Relaxed structures: amorphous Ga17Se59Te24

A learned potential made each cell by melting and quenching, and DFT then relaxed it at 0 K.

A cell of the glass, with its volume free (Ga16Se57Te23), relaxed in r2SCAN+rVV10:
96
Lattice="14.2858 0 0 0 14.2858 0 0 0 14.2858" pbc="T T T"
Se 13.139 10.995 0.025
Ga 0.481 9.249 0.216
Se 6.541 6.151 0.315
Se 5.309 2.259 0.376
Se 10.31 8.831 0.367
Te 11.643 6.651 0.499
Se 2.569 12.877 0.597
Te 4.108 5.303 0.776
Se 10.032 3.148 0.945
Ga 0.166 12.81 0.969
Se 2.178 2.745 1.239
Te 6.66 9.344 1.549
Te 13.517 2.153 2.028
Se 1.919 9.51 2.081
Te 5.209 0.61 2.374
Se 11.038 1.588 2.4
Te 9.086 5.008 2.461
Se 0.667 5.913 2.583
Se 10.406 12.009 2.676
Se 6.688 11.412 2.975
Se 12.55 8.995 3.061
Te 7.879 0.445 3.192
Se 0.06 12.696 3.324
Te 4.265 8.036 3.431
Ga 0.532 8.157 3.537
Ga 12.424 11.412 3.814
Se 8.732 8.373 3.926
Ga 8.894 10.799 3.997
Se 11.032 5.237 4.145
Te 4.031 2.709 4.193
Se 2.318 0.794 4.363
Ga 11.045 7.657 4.401
Te 14.261 4.543 4.544
Se 4.153 10.274 4.539
Se 8.072 2.376 4.843
Te 5.404 6.302 5.35
Se 0.993 7.971 5.849
Se 2.279 4.19 5.871
Se 12.401 11.773 6.158
Te 8.044 6.634 6.343
Ga 2.541 9.702 6.265
Ga 1.665 1.865 6.39
Se 8.921 11.458 6.37
Se 5.139 13.272 6.422
Se 13.56 1.735 6.836
Se 11.224 7.789 6.764
Se 8.113 1.179 6.896
Ga 10.99 10.131 7.012
Se 6.862 10.291 6.99
Se 1.596 11.73 7.027
Se 5.895 0.965 7.519
Se 4.111 8.664 7.823
Se 7.216 4.703 8.031
Ga 3.366 12.97 8.038
Se 10.83 4.348 8.111
Se 7.725 8.509 8.148
Se 0.51 5.38 8.336
Ga 13.116 3.635 8.409
Se 10.746 0.02 8.525
Se 2.573 1.081 8.518
Ga 0.142 0.751 8.944
Te 14.252 9.208 9.112
Se 5.381 5.436 9.26
Se 11.335 10.316 9.417
Ga 11.946 12.66 9.688
Se 0.007 12.906 9.836
Se 13.693 6.778 9.934
Te 2.773 8.547 9.929
Se 9.8 3.556 10.078
Se 7.968 11.768 10.061
Se 4.056 12.078 10.162
Ga 11.064 1.499 10.315
Se 13.383 2.397 10.492
Ga 6.13 13.064 10.825
Se 6.342 1.198 10.864
Se 6.306 6.841 10.881
Te 10.772 7.399 10.893
Te 2.232 5.496 11.465
Se 13.764 10.136 11.585
Se 3.567 3.441 11.793
Ga 9.219 11.616 12.015
Se 11.38 12.79 12.173
Se 10.348 0.624 12.445
Te 10.826 5.074 12.363
Te 8.942 8.844 12.438
Se 7.077 5.269 12.511
Se 1.683 10.002 12.462
Te 2.756 13.91 12.613
Te 7.328 1.447 13.203
Te 1.487 2.196 13.215
Se 3.008 6.993 13.559
Te 5.105 10.034 13.629
Te 6.044 12.754 13.596
Se 13.903 7.122 13.757
Se 13.574 0.59 14.23
Se 8.437 12.14 14.215

A cell of the glass, with its volume free (Ga18Se61Te25), relaxed in r2SCAN+rVV10:
104
Lattice="14.5752 0 0 0 14.5752 0 0 0 14.5752" pbc="T T T"
Te 9.533 10.856 0.076
Se 5.594 9.037 0.177
Ga 3.319 4.215 0.406
Te 2.984 0.32 0.518
Te 9.533 0.367 0.682
Te 7.522 3.665 0.679
Ga 0.084 6.581 0.677
Se 7.119 6.192 1.059
Se 13.407 4.65 1.276
Se 2.488 6.401 1.356
Se 7.43 13.913 1.457
Se 7.66 11.447 1.56
Se 4.156 2.351 1.711
Se 3.96 12.82 1.739
Se 13.55 8.428 1.818
Te 10.673 5.874 2.069
Te 13.596 12.844 2.489
Te 11.277 11.125 2.611
Se 0.391 2.461 2.757
Se 10.79 1.289 2.901
Se 8.457 7.043 2.859
Te 1.465 0.175 3.309
Se 12.392 7.126 3.431
Te 1.579 9.451 3.47
Te 9.263 3.198 3.655
Se 4.03 10.137 3.725
Se 5.696 4.491 3.752
Se 1.478 4.097 4.038
Se 7.08 1.622 4.071
Se 4.74 6.57 4.128
Se 0.373 11.561 4.3
Te 9.913 12.826 4.496
Se 8.526 10.946 5.332
Te 6.648 7.476 5.621
Se 12.267 10.189 5.561
Se 12.62 0.598 5.708
Te 3.431 2.083 5.716
Se 10.203 9.205 5.846
Te 6.105 3.05 6.01
Se 0.054 4.32 5.98
Se 14.359 6.608 6.04
Te 0.643 0.188 6.087
Se 10.571 5.98 6.186
Te 4.656 10.698 6.237
Se 3.743 14.214 6.394
Se 8.605 0.352 6.452
Te 9.563 3.586 6.496
Se 1.988 7.284 6.745
Se 2.379 11.274 7.089
Se 4.902 8.342 7.334
Ga 1.424 9.2 8.002
Te 13.34 9.933 7.972
Te 12.51 0.891 8.239
Se 12.614 3.408 8.447
Se 5.195 5.327 8.407
Se 7.658 8.531 8.537
Ga 10.722 6.322 8.581
Se 10.268 12.119 8.6
Ga 4.716 14.174 8.6
Te 9.631 14.569 8.663
Se 6.315 12.412 8.807
Se 14.017 12.366 8.784
Se 5.972 1.62 9.031
Se 9.928 8.549 9.296
Se 9.064 4.769 9.36
Ga 7.178 6.308 9.485
Se 12.913 6.628 9.469
Te 4.088 3.376 9.676
Se 1.41 5.022 9.77
Ga 14.291 3.366 10.205
Ga 11.921 12.368 10.342
Se 1.303 9.367 10.364
Ga 1.204 11.724 10.396
Se 3.112 13.289 10.43
Se 0.742 1.25 10.541
Ga 4.961 11.697 10.64
Se 4.65 9.377 10.851
Se 11.674 14.455 11.399
Te 8.538 2.404 11.47
Se 12.176 10.391 11.618
Ga 9.43 8.124 11.679
Ga 12.619 6.349 11.824
Se 7.414 6.727 11.903
Se 12.697 3.881 12.022
Ga 1.662 5.452 12.06
Se 8.399 10.301 12.114
Ga 13.923 0.236 12.2
Se 3.848 6.517 12.302
Se 8.274 14.558 12.335
Ga 6.4 8.938 12.363
Se 0.61 12.693 12.64
Te 5.764 0.289 12.892
Se 0.146 7.157 12.88
Se 5.731 12.303 12.925
Se 11.021 7.367 13.229
Se 1.75 3.388 13.331
Se 5.136 4.876 13.537
Te 9.726 3.701 13.564
Te 13.179 11.438 13.699
Ga 13.948 3.257 14.009
Se 2.172 9.985 13.99
Ga 3.422 7.99 14.242
Se 13.555 0.979 14.448
Ga 4.177 11.146 14.521

A cell of the glass, with its volume free (Ga16Se57Te23), relaxed in r2SCAN+rVV10:
96
Lattice="14.2448 0 0 0 14.2448 0 0 0 14.2448" pbc="T T T"
Te 8.46 5.122 0.174
Ga 10.531 14.05 0.212
Ga 6.233 0.123 0.409
Se 4.408 12.75 0.44
Ga 0.962 2.738 0.458
Se 9.941 11.69 0.521
Se 6.189 6.401 0.6
Se 5.599 2.491 0.658
Se 13.554 9.913 0.75
Se 13.176 6.757 1.046
Se 9.2 1.555 1.097
Te 1.495 11.138 1.246
Se 12.769 13.962 1.314
Se 2.145 1.012 1.511
Te 3.246 6.688 1.641
Ga 12.141 11.616 1.637
Se 11.975 4.944 1.929
Se 7.783 0.04 2.282
Te 13.706 3.191 2.72
Se 3.371 4.674 3.21
Se 10.996 8.635 3.233
Te 7.751 10.855 3.236
Te 8.427 8.264 3.371
Te 4.312 8.654 3.574
Se 8.017 4.268 3.781
Te 1.944 10.119 3.827
Se 11.883 11.467 4.044
Se 5.087 13.007 4.008
Se 10.801 0.918 4.135
Te 5.904 1.127 4.51
Te 1.159 4.526 4.548
Te 12.588 7.067 4.538
Te 12.932 13.784 4.598
Te 5.877 5.676 5.021
Se 6.29 11.48 5.345
Se 9.583 4.151 5.507
Se 9.579 0.067 5.944
Se 4.081 7.609 5.908
Se 3.882 1.595 6.033
Se 9.907 6.399 6.179
Se 13.869 10.227 6.387
Se 13.13 3.066 6.466
Se 13.047 8.052 6.847
Se 9.767 9.807 7.075
Te 7.53 6.529 7.238
Se 7.551 9.161 7.3
Te 12.256 13.515 7.33
Se 3.39 10.874 7.387
Se 0.84 2.103 7.553
Se 0.594 13.379 7.778
Ga 9.56 1.595 7.863
Se 7.417 2.882 7.935
Te 2.95 4.408 7.878
Se 4.101 0.326 7.969
Te 11.385 3.414 8.442
Te 0.978 10.841 8.476
Se 7.219 13.495 8.675
Se 4.412 6.355 8.827
Ga 10.525 9.647 9.387
Te 4.664 9.973 9.431
Se 9.408 13.923 9.367
Te 6.013 1.382 9.537
Se 12.447 11.101 9.724
Se 0.431 2.192 9.824
Te 13.687 5.903 9.778
Se 0.722 8.192 9.752
Se 10.935 7.326 9.883
Ga 3.069 7.825 10.219
Te 8.98 4.218 10.381
Te 1.746 4.386 10.401
Se 7.088 7.533 10.933
Se 4.121 11.943 10.938
Se 9.021 10.804 10.964
Se 8.312 1.983 11.57
Se 5.382 4.373 11.641
Se 3.375 1.278 11.857
Se 12.806 10.293 11.966
Se 11.309 13.932 12.126
Ga 11.277 7.192 12.257
Se 10.362 4.777 12.536
Ga 5.508 6.692 12.508
Se 3.366 7.731 12.541
Ga 8.138 9.036 12.464
Ga 10.823 11.52 12.466
Se 1.026 12.703 12.707
Se 7.383 13.641 12.695
Ga 5.733 11.852 12.775
Se 13.609 2.343 12.986
Se 13.462 6.411 12.968
Ga 7.037 3.322 13.13
Ga 3.952 3.127 13.191
Ga 13.529 14.209 13.189
Ga 2.661 14.165 13.687
Se 2.21 4.618 13.911
Se 9.953 8.285 13.862
Se 6.497 9.952 13.911

A cell of the glass, with its volume free (Ga18Se61Te25), relaxed in r2SCAN+rVV10:
104
Lattice="14.6775 0 0 0 14.6775 0 0 0 14.6775" pbc="T T T"
Ga 12.359 10.508 0.011
Te 1.849 1.981 0.421
Se 3.367 12.974 0.409
Te 3.34 4.401 0.468
Se 14.039 2.694 0.629
Se 11.037 2.891 0.618
Ga 10.806 5.276 0.83
Se 12.836 6.467 1.094
Se 2.445 10.928 1.316
Se 12.794 14.116 1.487
Se 5.647 2.273 1.841
Te 8.806 9.945 2.076
Se 9.102 5.944 2.435
Se 12.191 10.181 2.382
Te 8.989 12.779 2.374
Se 1.804 1.042 2.811
Te 0.796 7.177 2.805
Te 6.104 9.796 2.757
Ga 11.65 12.474 2.789
Te 8.94 1.489 3.275
Te 1.191 11.819 3.322
Ga 4.166 1.167 3.424
Te 3.427 7.023 3.459
Se 11.654 1.411 3.598
Se 5.002 13.609 3.735
Se 0.773 3.528 3.898
Se 14.257 5.592 4.44
Te 9.609 4.783 4.628
Te 9.619 9.076 4.635
Se 4.371 3.172 4.787
Se 7.066 4.493 4.98
Te 3.377 12.096 4.993
Se 12.307 12.666 5.074
Se 8.107 0.775 5.532
Se 7.303 9.088 5.511
Se 11.959 0.304 5.581
Se 1.135 0.239 5.829
Te 3.474 8.521 5.809
Se 14.082 8.857 5.878
Ga 0.407 2.49 6.016
Se 9.389 12.102 6.202
Se 10.527 6.775 6.309
Ga 7.643 2.89 6.7
Se 12.88 3.181 6.702
Se 7.254 11.401 6.683
Ga 4.105 2.38 6.954
Se 2.921 6.347 7.155
Te 13.456 6.628 7.155
Se 2.007 3.479 7.75
Te 14.378 10.617 7.651
Se 4.322 0.058 7.778
Se 10.751 10.973 7.8
Se 9.59 3.56 7.877
Ga 1.917 14.627 8.038
Ga 9.217 5.877 8.173
Se 5.854 3.255 8.368
Se 13.42 14.117 8.423
Se 7.01 6.812 8.502
Se 1.069 6.742 8.56
Te 2.057 9.528 8.814
Se 13.01 3.422 9.055
Se 10.188 0.235 9.178
Se 3.573 11.637 9.238
Ga 11.356 12.847 9.184
Te 7.768 9.244 9.402
Se 0.691 13.126 9.442
Se 1.458 1.953 9.517
Se 12.671 7.757 9.509
Ga 12.276 1.226 9.736
Ga 5.141 1.33 9.744
Te 6.843 12.767 9.765
Se 10.495 7.02 10.09
Se 8.805 11.712 10.774
Se 7.213 5.385 10.919
Se 3.697 7.31 10.899
Se 3.33 2.276 11.024
Se 6.815 0.303 11.075
Se 12.156 11.696 11.12
Se 9.72 3.182 11.619
Te 4.573 11.259 11.597
Te 0.213 9.756 11.673
Ga 10.763 5.345 11.862
Se 7.324 8.961 11.91
Se 13.132 0.955 12.027
Ga 5.852 7.054 12.002
Se 13.046 4.638 12.217
Te 2.672 8.858 12.646
Ga 11.97 13.539 12.646
Se 5.632 2.743 12.71
Te 2.717 13.089 12.664
Ga 11.672 2.688 12.974
Se 9.892 14.417 13.32
Te 7.617 4.501 13.425
Se 1.637 5.48 13.56
Se 9.641 6.461 13.707
Se 10.185 10.378 13.688
Se 13.757 8.751 13.762
Se 6.693 12.314 14
Se 5.849 6.365 14.318
Ga 9.123 12.429 14.278
Te 5.859 0.842 14.394
Se 13.543 12.684 14.362
Ga 14.135 4.973 14.458
Te 5.962 9.95 14.621

A cell of the glass, with its volume free (Ga16Se57Te23), relaxed in r2SCAN+rVV10:
96
Lattice="14.3632 0 0 0 14.3632 0 0 0 14.3632" pbc="T T T"
Se 2.552 11.301 0.045
Ga 5.852 2.634 0.167
Se 0.447 10.323 0.227
Se 12.321 5.368 0.289
Se 12.381 13.559 0.365
Se 6.393 8.578 0.575
Se 4.883 4.723 0.977
Ga 6.8 6.26 1.033
Se 7.967 2.339 1.22
Se 1.29 3.884 1.284
Ga 1.509 6.241 1.312
Se 13.492 7.261 1.273
Se 0.983 0.002 1.643
Te 3.27 0.619 2.296
Ga 11.441 12.474 2.285
Te 11.525 2.023 2.431
Se 9.318 11.212 2.475
Se 4.153 8.427 2.852
Se 12.879 10.65 2.985
Te 4.182 12.015 2.971
Te 7.626 12.988 2.99
Te 7.57 5.887 3.485
Se 2.27 7.078 3.458
Se 1.774 11.4 3.551
Se 13.557 2.855 3.769
Se 11.122 14.326 3.833
Te 13.51 6.933 3.883
Te 9.717 7.793 3.928
Se 11.303 5.731 3.99
Ga 5.712 7.507 4.461
Te 0.567 13.823 4.564
Se 6.957 2.941 4.875
Te 11.47 10.222 5.062
Se 5.951 0.788 5.344
Se 3.266 2.586 5.438
Se 4.74 12.338 5.447
Se 6.96 9.262 5.58
Te 8.247 13.957 5.564
Se 12.64 3 5.932
Se 4.38 6.097 5.865
Ga 2.56 11.308 5.936
Ga 5.214 3.863 6.203
Se 8.747 5.623 6.784
Se 13.404 9.775 6.776
Te 13.623 0.84 6.928
Se 0.687 12.421 6.877
Se 3.002 9.278 7.008
Se 11.441 13.597 7.09
Se 13.216 7.437 7.154
Ga 7.951 7.778 7.312
Ga 5.282 9.751 7.336
Te 2.043 2.407 7.641
Se 8.036 12.255 7.629
Se 9.76 9.183 8.153
Ga 4.615 6.269 8.314
Se 5.869 11.905 8.376
Te 3.671 0.283 8.472
Ga 7.935 4.198 8.529
Se 2.245 6.203 8.496
Se 5.489 3.988 8.66
Se 8.913 2.046 8.757
Te 11.238 7.233 8.804
Se 6.108 8.066 8.968
Se 12.054 12.431 9.031
Se 12.54 3.619 9.608
Te 0.257 9.405 10.25
Te 13.787 1.528 10.412
Ga 10.268 3.12 10.398
Se 2.686 11.463 10.448
Se 9.002 5.297 10.475
Te 1.721 7.039 10.843
Se 12.269 8.568 10.788
Se 3.548 0.701 10.921
Te 11.442 14.048 10.918
Te 1.603 13.499 11.672
Se 2.813 4.099 11.855
Se 5.748 6.427 11.877
Se 9.005 12.443 11.852
Se 6.585 2.539 12.148
Ga 7.416 4.794 12.194
Te 3.908 10.226 12.441
Se 10.685 2.39 12.64
Se 13.521 5.396 12.669
Te 7.747 8.843 12.741
Se 14.312 1.575 12.918
Se 5.757 11.717 12.935
Se 9.746 10.534 13.033
Te 13.194 11.705 13.15
Ga 0.927 3.805 13.285
Ga 3.936 5.644 13.253
Ga 8.572 1.639 13.352
Te 10.045 7.28 13.47
Se 8.309 13.661 13.771
Se 2.583 7.461 13.967
Se 8.729 5.175 14.301
Se 4.303 0.8 14.355

A cell of the glass, with its volume free (Ga18Se61Te25), relaxed in r2SCAN+rVV10:
104
Lattice="14.6026 0 0 0 14.6026 0 0 0 14.6026" pbc="T T T"
Ga 3.723 2.085 0.402
Te 9.597 0.87 0.628
Se 7.355 13.208 0.566
Se 11.657 2.488 0.676
Se 9.71 10.312 0.768
Ga 7.915 8.652 1.004
Se 3.814 14.282 1.054
Se 8.368 4.704 1.332
Ga 11.786 9.205 1.399
Se 0.258 0.135 1.492
Te 0.138 6.593 1.595
Se 11.485 6.739 1.556
Se 1.436 11.047 1.739
Se 5.934 9.626 1.874
Se 2.539 7.58 2.096
Se 3.412 3.327 2.417
Ga 5.903 13.872 2.36
Te 13.703 12.006 2.473
Te 13.799 3.287 2.802
Te 8.75 6.883 2.805
Te 9.291 0.588 3.339
Se 1.94 9.392 3.393
Se 13.894 0.823 3.524
Se 12.709 9.831 3.458
Se 6.747 1.072 3.712
Te 6.657 4.545 3.73
Te 8.588 12.058 3.767
Se 4.916 12.214 3.824
Te 2.589 13.225 3.85
Se 11.484 3.829 4.164
Te 1.34 4.436 4.351
Te 3.791 1.347 4.715
Te 8.015 9.417 4.688
Te 12.061 6.217 4.892
Te 8.768 3.655 5.464
Se 5.282 7.641 5.602
Se 5.37 4.013 6.021
Se 2.208 11.947 6.017
Se 3.864 5.835 6.146
Se 10.195 9.272 6.068
Se 12.387 12.565 6.159
Se 8.328 12.863 6.16
Se 11.931 0.255 6.426
Te 14.269 5.641 6.395
Te 1.842 2.594 6.613
Se 4.818 0.095 6.812
Ga 10.263 11.614 6.758
Se 8.933 5.644 6.994
Se 5.176 10.555 7.327
Se 14.522 9.673 7.448
Te 0.822 13.51 7.702
Se 12.437 8.657 7.941
Te 5.565 8.136 8.179
Te 2.999 0.461 8.563
Te 6.952 4.821 8.61
Se 9.509 2.06 8.728
Se 1.558 8.467 8.652
Te 12.798 4.069 8.833
Se 8.016 8.508 8.857
Te 11.725 0.691 8.997
Se 5.868 11.847 9.128
Te 7.689 0.366 9.154
Se 10.149 11.827 9.234
Se 0.444 2.879 9.32
Ga 7.966 10.793 9.663
Ga 11.75 10.065 9.793
Se 0.054 0.58 9.902
Se 5.082 3.052 10.433
Se 13.883 10.952 10.604
Se 2.401 5.559 10.725
Se 7.952 5.943 10.697
Ga 0.536 8.857 10.777
Se 4.766 9.087 10.946
Se 13.575 6.931 11.047
Se 12.052 3.998 11.32
Se 10.449 8.85 11.478
Se 7.717 0.258 11.697
Se 11.368 1.799 11.84
Se 4.455 13.497 11.943
Ga 3.682 7.249 11.975
Ga 6.62 2.324 12.076
Ga 3.625 3.923 12.11
Se 7.711 11.282 12.099
Te 2.649 11.722 12.175
Se 8.357 4.163 12.264
Ga 0.773 6.174 12.497
Ga 12.2 7.846 12.793
Ga 6.256 9.454 12.776
Se 1.727 8.425 12.928
Ga 9.934 10.754 12.95
Ga 13.354 11.578 12.916
Se 11.277 12.685 12.905
Se 2.261 2.294 13.13
Se 7.642 7.62 13.492
Se 0.708 12.864 13.534
Te 13.158 1.131 13.735
Se 4.49 5.665 13.687
Se 11.261 5.973 13.942
Ga 6.837 5.01 14.022
Ga 5.242 12.942 14.117
Se 13.387 9.416 14.187
Se 6.086 2.533 14.437
Se 0.753 4.824 14.452
Se 4.711 10.402 14.514
